Relaxed structures from a DFT study of HfF4 adsorbed on 4H-SiC(0001), with one OH on each top Si atom

They can include metastable forms and reference structures, such as a clean host or a free molecule. Learned potentials proposed many of the starting structures, and made any amorphous part.

A slab (C48H24O12Si48), relaxed in r2SCAN+rVV10 with the first 36 atoms held:
132
Lattice="10.6518 0 0 -5.3259 9.2248 0 0 0 28" pbc="T T F"
H 0 0 5
H 5.326 0 5
H 2.663 1.538 5
H 7.989 1.538 5
H 0 3.075 5
H 5.326 3.075 5
H -2.663 4.613 5
H 2.663 4.613 5
H 0 6.15 5
H 5.326 6.15 5
H -2.663 7.688 5
H 2.663 7.688 5
C 0 0 6.098
C 5.326 0 6.098
C 2.663 1.537 6.098
C 7.989 1.537 6.098
C 0 3.075 6.098
C 5.326 3.075 6.098
C -2.663 4.612 6.098
C 2.663 4.612 6.098
C 0 6.15 6.098
C 5.326 6.15 6.098
C -2.663 7.687 6.098
C 2.663 7.687 6.098
Si 3.551 0 6.729
Si 8.877 0 6.729
Si 0.888 1.537 6.729
Si 6.213 1.537 6.729
Si -1.775 3.075 6.729
Si 3.551 3.075 6.729
Si 0.888 4.612 6.729
Si 6.213 4.612 6.729
Si -1.775 6.15 6.729
Si 3.551 6.15 6.729
Si -4.438 7.687 6.729
Si 0.888 7.687 6.729
C 3.551 0 8.616
C 8.875 0.002 8.617
C 0.888 1.538 8.616
C 6.214 1.538 8.618
C -1.776 3.075 8.618
C 3.553 3.075 8.617
C 0.888 4.612 8.616
C 6.214 4.612 8.618
C -1.776 6.148 8.617
C 3.551 6.15 8.616
C -4.439 7.687 8.616
C 0.887 7.687 8.616
Si -0.001 0.001 9.244
Si 5.327 0.001 9.245
Si 2.664 1.538 9.243
Si -0.001 3.075 9.245
Si 2.664 4.612 9.244
Si 0 6.149 9.244
Si 5.327 6.149 9.245
Si -2.663 7.686 9.243
Si 2.663 7.688 9.244
Si 7.988 1.539 9.251
Si 5.328 3.075 9.251
Si 7.988 4.61 9.251
C -0.001 0 11.124
C 5.327 0.002 11.128
C 2.664 1.538 11.124
C 7.987 1.54 11.139
C -0.002 3.075 11.128
C 5.329 3.075 11.139
C 2.664 4.612 11.125
C 7.988 4.609 11.139
C -0.001 6.149 11.125
C 5.327 6.148 11.128
C -2.662 7.686 11.124
C 2.663 7.688 11.125
Si 1.776 0 11.755
Si 7.102 -0.001 11.766
Si -0.887 1.536 11.765
Si 4.437 1.538 11.765
Si 1.774 3.075 11.757
Si 7.101 3.075 11.789
Si -0.887 4.613 11.766
Si 4.437 4.612 11.766
Si 1.775 6.15 11.757
Si -3.549 6.151 11.765
Si -0.887 7.689 11.757
Si 4.439 7.686 11.757
C 1.776 0 13.637
C 1.774 3.075 13.644
C 1.775 6.15 13.642
C -0.887 7.688 13.644
C 4.439 7.686 13.644
C -0.886 1.535 13.657
C 4.436 1.537 13.657
C 7.101 3.075 13.706
C -0.885 4.613 13.66
C 4.437 4.614 13.66
C -3.55 6.152 13.657
C 1.774 9.223 13.66
Si 2.66 1.535 14.257
Si 7.994 1.529 14.289
Si 0.008 3.073 14.255
Si 5.317 3.075 14.289
Si -2.658 4.621 14.289
Si 2.661 4.614 14.258
Si 0.002 6.151 14.258
Si 5.324 6.158 14.255
Si -2.664 7.691 14.257
Si 2.663 7.685 14.258
Si -5.322 9.224 14.257
Si -0.006 9.219 14.255
O -0.019 0.043 15.909
O 2.71 1.534 15.909
O 7.999 1.53 15.936
O 0.144 3.063 15.907
O 5.314 3.07 15.936
O -2.662 4.625 15.936
O 2.718 4.607 15.91
O -0.031 6.105 15.91
O 5.264 6.281 15.907
O -2.69 7.647 15.908
O 2.64 7.737 15.91
O -0.083 9.106 15.907
H 8.397 0.731 16.313
H 1.841 1.676 16.311
H 4.422 3.121 16.312
H 1.854 4.454 16.32
H -2.173 5.372 16.312
H 0.269 6.929 16.32
H 3.205 7.066 16.32
H -2.13 8.328 16.311
H 5.621 8.445 16.311
H 5.607 0.644 16.378
H -0.698 2.998 16.378
H 5.739 5.581 16.378
